Relaxed structures: ScSi on Ga2AsP(001)

The contact is strained to fit the semiconductor's face, in one or more orientations, and the learned potential PET-MAD chose the terminations. DFT then relaxed each cell, with the semiconductor's middle held.

A periodic cell with two interfaces (As20Ga36P20Sc26Si18), relaxed in r2SCAN:
120
Lattice="3.9304 3.9307 0 -7.8608 7.8615 0 2.7996 -3.7428 40.0836" pbc="T T T"
As 0 1.965 1.39
As -3.93 5.896 1.39
As 0 5.896 1.39
As -3.93 9.827 1.39
Ga -1.965 1.965 2.83
Ga 1.965 1.965 2.83
Ga -5.896 5.896 2.83
Ga -1.965 5.896 2.83
P -1.965 3.931 4.172
P 1.965 3.931 4.172
P -5.896 7.861 4.172
P -1.965 7.861 4.172
Ga 0 0 5.513
Ga -3.93 3.931 5.513
Ga 0 3.931 5.513
Ga -3.93 7.862 5.513
As -0.006 1.954 6.949
As 0.003 5.905 6.921
As -3.885 5.903 6.956
As -3.948 9.823 6.969
Ga -1.984 2.008 8.375
Ga 1.934 1.983 8.43
Ga -1.907 5.843 8.416
Ga -5.869 5.895 8.352
P 1.698 3.99 9.699
P -5.919 7.824 9.75
P -1.792 7.867 9.699
P -1.843 3.906 9.783
Ga -3.753 7.919 10.89
Ga 3.569 3.983 10.982
Ga -3.767 4.011 11.112
Ga -0.033 3.981 11.553
As 3.433 1.886 12.334
Sc -6.035 7.237 12.431
As -3.588 6.041 12.493
As -0.307 1.043 13.262
As 0.51 6.947 13.299
Sc -1.344 5.277 14.043
Sc 1.561 2.777 14.101
Sc -3.691 8.118 14.299
Sc -4.452 4.886 15.091
Sc -1.795 2.142 15.198
Sc 0.879 -0.437 15.318
Si 0.205 4.185 16.116
Si 2.863 1.607 16.242
Si -2.309 6.813 16.188
Si -2.195 4.422 16.745
Si 0.489 1.833 16.793
Si -4.695 7.083 16.79
Sc 2.522 3.893 17.784
Sc -0.088 6.464 17.788
Sc -2.676 9.109 17.788
Sc 1.959 0.661 18.829
Sc -0.692 3.285 18.808
Sc -3.274 5.897 18.834
Si 3.995 2.706 19.846
Si 1.37 5.321 19.846
Si -1.245 7.939 19.853
Si 1.603 2.932 20.404
Si -1.016 5.547 20.421
Si -3.632 8.179 20.414
Sc -0.287 1.05 21.438
Sc -2.914 3.644 21.434
Sc -5.514 6.288 21.431
Sc 3.049 1.782 22.466
Sc 0.442 4.356 22.468
Sc -2.196 7.003 22.493
Si 1.194 -0.095 23.463
Si -1.458 2.517 23.478
Si -4.07 5.103 23.494
Si 5.332 1.488 24.028
Si 0.091 6.587 24.045
Si 2.754 4.082 24.148
Sc 0.818 2.162 25.003
Sc 3.501 -0.463 25.062
Sc -1.87 4.738 25.088
Sc -1.16 8.042 25.913
Sc 4.131 2.758 26.235
Sc 1.526 5.549 26.231
P 2.006 0.687 26.77
P -0.269 3.708 26.795
P 4.814 0.418 27.531
P -3.163 3.899 27.516
Sc 0.852 2.171 28.418
Ga 2.872 4.098 28.625
Ga 2.99 0.201 28.93
Ga -1.343 4.112 28.916
Ga -1.135 8.048 28.873
As 2.811 -1.779 30.315
As -1.154 2.065 30.332
As -1.144 6.083 30.313
As 2.824 2.238 30.356
Ga 0.829 2.156 31.799
Ga 4.807 2.162 31.793
Ga -3.096 6.084 31.776
Ga 0.797 6.073 31.785
P 0.836 0.188 33.135
P 4.768 0.186 33.125
P -3.097 4.118 33.121
P 0.832 4.123 33.135
Ga 2.8 0.188 34.474
Ga -1.131 4.119 34.474
Ga 2.8 4.119 34.474
Ga -1.131 8.049 34.474
As 2.8 -1.777 35.913
As -1.131 2.153 35.913
As 2.8 2.153 35.913
As -1.131 6.084 35.913
Ga 0.834 2.153 37.352
Ga 4.765 2.153 37.352
Ga -3.096 6.084 37.352
Ga 0.834 6.084 37.352
P 0.834 0.188 38.694
P 4.765 0.188 38.694
P -3.096 4.119 38.694
P 0.834 4.119 38.694
Ga 2.8 0.188 40.035
Ga -1.131 4.119 40.035
Ga 2.8 4.119 40.035
Ga -1.131 8.049 40.035

A periodic cell with two interfaces (As30Ga54P30Sc43Si30), relaxed in r2SCAN:
187
Lattice="7.8608 3.9307 0 -7.8608 7.8615 0 4.0654 -2.3589 40.5507" pbc="T T T"
As 0 1.965 1.39
As 3.93 1.965 1.39
As -3.93 5.896 1.39
As 0 5.896 1.39
As 3.93 5.896 1.39
As 0 9.827 1.39
Ga 1.965 1.965 2.83
Ga -1.965 5.896 2.83
Ga 1.965 5.896 2.83
Ga 5.896 5.896 2.83
Ga -1.965 9.827 2.83
Ga 1.965 9.827 2.83
P -1.965 3.931 4.172
P 1.965 3.931 4.172
P 5.896 3.931 4.172
P -5.896 7.862 4.172
P -1.965 7.862 4.172
P 1.965 7.862 4.172
Ga 0 3.931 5.513
Ga 3.93 3.931 5.513
Ga 7.861 3.931 5.513
Ga -3.93 7.862 5.513
Ga 0 7.862 5.513
Ga 3.93 7.861 5.513
As -4.005 5.893 6.925
As 3.98 5.901 6.905
As 0.041 1.96 6.955
As 3.883 1.967 6.958
As 0.038 5.901 6.955
As 0.004 9.827 7.008
Ga -2.019 5.891 8.272
Ga 5.93 5.928 8.342
Ga 2.074 5.923 8.367
Ga -2.025 9.789 8.382
Ga 1.955 2.011 8.474
Ga 1.97 9.824 8.505
P -1.991 3.982 9.697
P 5.705 3.954 9.726
P -2.044 7.776 9.661
P 2.022 4.014 9.753
P 2.087 7.817 9.792
P 1.935 0.051 9.871
Ga 0.036 4.729 10.841
Ga 0.009 7.247 10.806
Ga 7.68 3.584 10.94
Ga -3.893 7.69 11.166
Ga 3.769 4.163 11.431
Sc -1.717 2.223 11.487
Ga 3.602 7.476 11.727
As 0.034 9.377 12.108
As -4.305 5.903 12.851
As 4.612 1.287 13.007
As 0.086 3.59 13.039
As 6.614 4.303 13.228
As 1.752 6.592 13.225
Sc 2.497 2.482 13.947
Sc 4.109 5.476 13.902
Sc 8.905 3.028 14.001
Sc -2.217 4.646 13.988
Sc -0.592 7.828 14.021
Sc -0.536 1.972 15.128
Sc 5.755 2.651 15.075
Sc -3.683 7.421 15.071
Sc 2.604 8.234 15.119
Sc 1.024 5.067 15.152
Si 1.92 0.715 16.032
Si 3.504 3.846 16.065
Si -1.241 6.176 16.074
Si 5.036 6.979 16.077
Si 0.351 9.325 16.107
Si 7.685 3.707 16.73
Si -3.34 5.283 16.74
Si -1.767 8.407 16.732
Si 1.402 2.926 16.753
Si 2.962 6.066 16.765
Sc 3.841 1.694 17.767
Sc -0.887 4.045 17.788
Sc 5.42 4.836 17.774
Sc -5.588 6.429 17.768
Sc 0.691 7.193 17.794
Sc 0.795 1.251 18.828
Sc 7.088 2.037 18.825
Sc 2.373 4.392 18.841
Sc -2.348 6.752 18.836
Sc 3.943 7.541 18.837
Si 3.257 0.033 19.873
Si -1.467 2.369 19.88
Si 4.829 3.163 19.875
Si 0.108 5.525 19.879
Si 1.685 8.684 19.873
Si 2.716 2.253 20.516
Si 9.008 3.054 20.516
Si -2.003 4.609 20.511
Si 4.285 5.392 20.517
Si -0.424 7.764 20.514
Sc 0.449 3.373 21.542
Sc -4.252 5.772 21.547
Sc 2.029 6.542 21.544
Sc 5.179 1.029 21.567
Sc 6.742 4.151 21.568
Sc 2.145 0.598 22.628
Sc 3.712 3.703 22.611
Sc -1.023 6.087 22.601
Sc 5.269 6.866 22.604
Sc 0.569 9.258 22.613
Si -0.149 1.703 23.638
Si 1.417 4.857 23.601
Si 2.994 8.064 23.612
Si 6.168 2.472 23.687
Si -3.27 7.234 23.664
Si -0.664 3.939 24.319
Si 5.644 4.688 24.342
Si 0.901 7.098 24.274
Si 4.08 1.571 24.435
Si 2.511 10.278 24.386
Sc 3.374 5.902 25.16
Sc 1.756 2.694 25.265
Sc -2.925 5.086 25.286
Sc 8.11 3.523 25.361
Sc -1.365 8.165 25.374
Sc 0.28 5.484 26.368
Sc 6.537 6.22 26.421
Sc 1.819 8.553 26.403
Sc 5.073 3.071 26.617
Sc 3.441 -0.002 26.699
P 2.657 4.301 26.932
P 7.501 1.841 27.149
P 4.182 7.385 27.082
P 1.12 1.172 27.304
P -2.034 6.49 27.38
Ga 2.198 6.346 28.196
P 5.676 4.872 28.373
Ga -4.242 5.48 28.36
Sc 2.239 2.896 28.89
Ga 4.694 1.522 29.275
Ga 7.666 5.215 29.403
Ga 7.173 1.521 29.467
Ga 3.96 5.585 29.745
Sc -1.704 5.694 29.881
As 0.088 3.56 30.559
As 4.155 -0.451 30.726
As 0.154 7.39 30.702
As 4.159 7.745 30.802
As 8.045 3.366 30.859
As 4.003 3.452 30.962
Ga 2.202 -0.445 32.221
Ga 2.115 7.532 32.193
Ga 6.094 -0.339 32.286
Ga -1.797 3.506 32.281
Ga 1.987 3.507 32.279
Ga 6.078 3.524 32.286
P 2.077 1.531 33.592
P 6.031 1.582 33.637
P 9.965 1.567 33.614
P -1.797 5.506 33.608
P 2.086 5.527 33.555
P 6.038 5.493 33.612
Ga 0.135 1.572 34.941
Ga 4.065 1.572 34.941
Ga 7.996 1.572 34.941
Ga -3.795 5.503 34.941
Ga 0.135 5.503 34.941
Ga 4.065 5.503 34.941
As 4.065 -0.394 36.38
As 0.135 3.537 36.38
As 4.065 3.537 36.38
As 7.996 3.537 36.38
As 0.135 7.468 36.38
As 4.065 7.468 36.38
Ga 2.1 -0.394 37.819
Ga 6.031 -0.394 37.819
Ga -1.83 3.537 37.819
Ga 2.1 3.537 37.819
Ga 6.031 3.537 37.819
Ga 2.1 7.468 37.819
P 2.1 1.572 39.161
P 6.031 1.572 39.161
P 9.961 1.572 39.161
P -1.83 5.503 39.161
P 2.1 5.503 39.161
P 6.031 5.503 39.161
Ga 0.135 1.572 40.502
Ga 4.065 1.572 40.502
Ga 7.996 1.572 40.502
Ga -3.795 5.503 40.502
Ga 0.135 5.503 40.502
Ga 4.065 5.503 40.502

A periodic cell with two interfaces (As31Ga54P30Sc41Si32), relaxed in r2SCAN:
188
Lattice="7.8608 0 0 0 11.7922 0 1.9636 -5.4144 40.9879" pbc="T T T"
As 3.93 1.965 1.39
As 7.861 1.965 1.39
As 3.93 5.896 1.39
As 7.861 5.896 1.39
As 3.93 9.827 1.39
As 7.861 9.827 1.39
Ga 1.965 1.965 2.83
Ga 5.896 1.965 2.83
Ga 1.965 5.896 2.83
Ga 5.896 5.896 2.83
Ga 1.965 9.827 2.83
Ga 5.896 9.827 2.83
P 1.965 0 4.172
P 5.896 0 4.172
P 1.965 3.931 4.172
P 5.896 3.931 4.172
P 1.965 7.862 4.172
P 5.896 7.862 4.172
Ga 3.93 0 5.513
Ga 7.861 0 5.513
Ga 3.93 3.931 5.513
Ga 7.861 3.931 5.513
Ga 3.93 7.862 5.513
Ga 7.861 7.862 5.513
As 3.935 9.829 6.944
As 7.856 9.828 6.944
As 3.947 1.977 6.955
As 7.843 1.977 6.956
As 3.947 5.882 6.953
As 7.843 5.882 6.953
Ga 1.965 2.026 8.362
Ga 5.895 1.969 8.439
Ga 1.965 5.824 8.358
Ga 5.895 5.884 8.434
Ga 1.965 9.83 8.368
Ga 5.895 9.831 8.388
P 1.964 0.061 9.637
P 1.965 7.797 9.617
P 5.894 7.886 9.746
P 5.895 -0.027 9.765
P 1.965 3.925 9.799
P 5.895 3.928 9.814
Ga 3.878 0.066 11.028
Ga 7.911 0.066 11.028
Ga 3.879 7.795 11.001
Ga 7.91 7.794 10.999
Ga 3.928 3.925 11.194
Ga 7.861 3.925 11.192
As 0.746 9.807 12.274
As 3.181 9.807 12.276
As 3.93 1.896 12.646
As 7.858 1.896 12.647
As 3.926 5.978 12.617
As 7.862 5.976 12.614
As 5.894 9.794 13.378
Sc 3.967 -0.348 14.362
Sc 7.822 -0.349 14.362
Sc 3.948 8.214 14.443
Sc 7.84 8.213 14.44
Sc 1.964 2.344 14.489
Sc 5.894 2.351 14.488
Sc 1.962 5.545 14.466
Sc 5.896 5.567 14.452
Si 3.928 3.83 15.65
Si 1.964 9.698 15.639
Si 7.861 3.83 15.65
Si 5.896 9.693 15.761
Si 1.963 0.229 16.178
Si 5.895 0.265 16.236
Si 3.925 6.13 16.318
Si 7.863 6.131 16.315
Sc 3.918 1.735 17.443
Sc 7.87 1.736 17.446
Sc 1.963 7.627 17.445
Sc 5.895 7.616 17.449
Sc 3.894 -1.488 17.528
Sc 7.894 -1.486 17.53
Sc 5.894 4.399 17.547
Sc 1.964 4.399 17.553
Si 1.964 0.013 18.715
Si 5.894 -0.003 18.698
Si 3.928 5.902 18.742
Si 7.86 5.902 18.743
Si 1.965 2.318 19.291
Si 5.893 2.311 19.287
Si 3.927 8.21 19.311
Si 7.861 8.209 19.308
Sc 1.965 -2.078 20.476
Sc 5.892 -2.089 20.462
Sc 3.929 0.59 20.547
Sc 7.858 0.595 20.547
Sc 3.931 3.806 20.482
Sc 7.857 3.806 20.477
Sc 1.963 6.487 20.577
Sc 5.894 6.491 20.576
Si 1.969 2.085 21.73
Si 5.888 2.082 21.726
Si 3.927 7.989 21.756
Si 7.861 7.992 21.75
Si 3.929 -1.487 22.32
Si 7.859 -1.486 22.306
Si 1.965 4.388 22.322
Si 5.892 4.394 22.316
Sc 1.973 0.026 23.508
Sc 5.885 0.028 23.51
Sc 3.929 5.877 23.509
Sc 7.859 5.882 23.509
Sc 3.927 2.658 23.602
Sc 7.861 2.669 23.558
Sc 1.968 8.576 23.62
Sc 5.889 8.579 23.619
Si 7.859 -1.697 24.704
Si 3.929 -1.678 24.755
Si 1.959 4.133 24.823
Si 5.898 4.131 24.818
Si 7.86 0.593 25.347
Si 1.956 6.456 25.392
Si 5.902 6.454 25.39
Si 3.929 0.596 25.485
Sc 3.931 7.948 26.521
Sc 7.857 7.967 26.542
Sc 1.916 2.045 26.617
Sc 5.941 2.043 26.614
Sc 3.929 4.795 26.614
Sc 7.858 4.802 26.648
Sc 1.924 -1.092 26.667
Sc 5.934 -1.093 26.669
P 3.928 -1.974 28.315
P 7.86 -1.802 28.313
P 7.859 2.739 28.295
P 3.929 2.881 28.336
P 3.929 6.403 28.581
P 7.861 6.427 28.59
Sc 3.93 0.454 29.006
Ga 1.898 -1.652 29.735
Ga 5.961 -1.652 29.733
Ga 1.897 2.606 29.713
Ga 5.961 2.605 29.712
Ga 1.967 6.382 29.807
Ga 5.892 6.382 29.806
As 1.997 0.485 31.11
As 5.86 0.484 31.11
As 1.961 -3.477 31.306
As 5.896 -3.477 31.305
As 1.959 4.436 31.289
As 5.899 4.435 31.289
Ga 7.859 0.485 32.625
Ga 3.929 -3.427 32.709
Ga 7.859 -3.443 32.712
Ga 3.928 0.488 32.677
Ga 3.929 4.395 32.694
Ga 7.859 4.408 32.702
P 3.929 -1.466 34.035
P 7.859 -1.461 34.014
P 3.929 2.44 34.033
P 7.859 2.43 34.013
P 3.929 6.377 34.033
P 7.859 6.377 34.047
Ga 1.964 -1.484 35.378
Ga 5.894 -1.484 35.378
Ga 1.964 2.447 35.378
Ga 5.894 2.447 35.378
Ga 1.964 6.378 35.378
Ga 5.894 6.378 35.378
As 1.964 -3.449 36.817
As 5.894 -3.449 36.817
As 1.964 0.482 36.817
As 5.894 0.482 36.817
As 1.964 4.412 36.817
As 5.894 4.412 36.817
Ga 3.929 -3.449 38.257
Ga 7.859 -3.449 38.257
Ga 3.929 0.482 38.257
Ga 7.859 0.482 38.257
Ga 3.929 4.412 38.257
Ga 7.859 4.412 38.257
P 3.929 -1.484 39.598
P 7.859 -1.484 39.598
P 3.929 2.447 39.598
P 7.859 2.447 39.598
P 3.929 6.378 39.598
P 7.859 6.378 39.598
Ga 1.964 -1.484 40.939
Ga 5.894 -1.484 40.939
Ga 1.964 2.447 40.939
Ga 5.894 2.447 40.939
Ga 1.964 6.378 40.939
Ga 5.894 6.378 40.939

A periodic cell with two interfaces (As24Ga45P27Sc31Si24), relaxed in r2SCAN:
151
Lattice="-7.8608 3.9307 0 -3.9304 -7.8615 0 -0.1242 -4.5559 40.3912" pbc="T T T"
As -7.861 -5.896 1.39
As -3.93 -5.896 1.39
As -7.861 -1.965 1.39
As -3.93 -1.965 1.39
As -7.861 1.965 1.39
Ga -5.896 -5.896 2.83
Ga -9.826 -1.965 2.83
Ga -5.896 -1.965 2.83
Ga -1.965 -1.965 2.83
Ga -5.896 1.965 2.83
P -9.826 -3.931 4.172
P -5.896 -3.931 4.172
P -1.965 -3.931 4.172
P -5.896 0 4.172
P -1.965 0 4.172
Ga -3.93 -7.861 5.513
Ga -7.861 -3.931 5.513
Ga -3.93 -3.931 5.513
Ga -7.861 0 5.513
Ga -3.93 0 5.513
As -7.868 -5.887 6.949
As -3.915 -5.894 6.94
As -7.836 -1.966 6.931
As -3.947 -1.966 6.966
As -7.863 1.959 6.957
Ga -5.887 -5.88 8.364
Ga -5.917 -2.005 8.429
Ga -9.787 -1.931 8.354
Ga -1.972 -1.949 8.398
Ga -5.899 1.957 8.409
P -5.904 -7.818 9.702
P -9.805 -3.87 9.688
P -1.987 -3.928 9.738
P -5.881 -3.981 9.782
P -5.879 -0.044 9.755
Ga -3.916 -7.647 10.989
Ga -7.903 -4.295 11.034
Ga -7.867 0.295 11.004
Ga -3.889 -0.083 11.123
Ga -3.913 -3.948 11.188
As -7.901 2.286 12.434
P -8.168 -6.141 12.485
As -3.746 -1.99 12.687
As -4.051 -5.935 12.81
P -7.471 -3.157 13.025
As -7.988 -0.929 13.205
Sc -5.631 -8.542 14.317
Sc -6.535 -5.326 14.275
Sc -2.729 -4.006 14.256
Sc -6.403 1.218 14.258
Sc -9.607 -3.155 14.458
Sc -5.646 -1.94 14.549
Si -4.08 0.191 15.522
Si -4.142 -6.405 15.682
Si -8.067 -1.098 15.8
Si -0.926 -2.73 16.043
Si -8.749 -5.375 16.11
Si -4.838 -4.054 16.087
Sc -3.377 -8.506 17.205
Sc -7.315 -3.248 17.248
Sc -3.384 -1.916 17.248
Sc -6.283 -6.399 17.387
Sc -2.395 -5.087 17.382
Sc -6.219 0.18 17.4
Si -8.719 -5.557 18.522
Si -4.814 -4.25 18.515
Si -0.876 -2.924 18.469
Si -5.548 -8.54 19.012
Si -9.49 -3.3 19.008
Si -5.546 -1.989 19.015
Sc -8 -7.728 20.133
Sc -4.081 -6.405 20.145
Sc -8.012 -1.174 20.122
Sc -10.9 -5.607 20.269
Sc -6.961 -4.292 20.29
Sc -3.029 -2.999 20.266
Si -5.481 -8.735 21.416
Si -9.427 -3.474 21.405
Si -5.492 -2.168 21.407
Si -6.245 -6.444 21.91
Si -2.319 -5.154 21.912
Si -6.241 0.093 21.881
Sc -8.712 -5.618 23.019
Sc -0.837 -3.009 23.049
Sc -4.78 -4.305 23.05
Sc -3.729 -0.935 23.148
Sc -3.708 -7.473 23.172
Sc -7.673 -2.191 23.234
Si -6.22 -6.58 24.299
Si -2.259 -5.327 24.304
Si -6.16 -0.091 24.256
Si -6.977 -4.27 24.803
Si -10.806 -5.719 24.923
Si -3.032 -3.107 24.87
Sc -5.482 -8.807 25.664
Sc -8.434 -6.711 26.131
Sc -5.429 -2.2 26.06
Sc -8.253 -0.16 26.112
Sc -4.424 -5.286 26.19
Sc -9.442 -3.445 26.167
P -3.98 -7.608 27.232
P -7.115 -4.608 27.212
P -7.252 -8.726 27.362
P -1.981 -5.208 27.79
P -6.246 -0.33 27.812
Sc -6.016 -6.778 28.567
Ga -4.015 -4.672 28.974
Ga -8.118 -0.591 29.197
Ga -8.45 -8.587 29.329
Ga -3.177 -8.407 29.277
Ga -8.522 -4.508 29.255
As -4.072 -10.362 30.557
As -4.082 -2.738 30.593
As -7.971 -6.531 30.66
As -4.003 -6.508 30.69
As -7.942 -2.568 30.653
Ga -6.03 -10.398 32.03
Ga -10.017 -6.557 32.091
Ga -5.986 -6.554 32.129
Ga -2.017 -6.476 32.134
Ga -5.995 -2.66 32.093
P -9.941 -8.523 33.425
P -6.027 -8.501 33.449
P -9.948 -4.563 33.426
P -2.081 -4.501 33.429
P -6.023 -4.585 33.455
Ga -7.985 -8.487 34.782
Ga -4.055 -8.487 34.782
Ga -7.985 -4.556 34.782
Ga -4.055 -4.556 34.782
Ga -7.985 -0.625 34.782
As -4.055 -10.452 36.22
As -7.985 -6.521 36.22
As -4.055 -6.521 36.22
As -7.985 -2.591 36.22
As -4.055 -2.591 36.22
Ga -6.02 -10.452 37.66
Ga -9.95 -6.521 37.66
Ga -6.02 -6.521 37.66
Ga -2.089 -6.521 37.66
Ga -6.02 -2.591 37.66
P -9.95 -8.487 39.002
P -6.02 -8.487 39.002
P -9.95 -4.556 39.002
P -6.02 -4.556 39.002
P -2.089 -4.556 39.002
Ga -7.985 -8.487 40.343
Ga -4.055 -8.487 40.343
Ga -7.985 -4.556 40.343
Ga -4.055 -4.556 40.343
Ga -7.985 -0.625 40.343
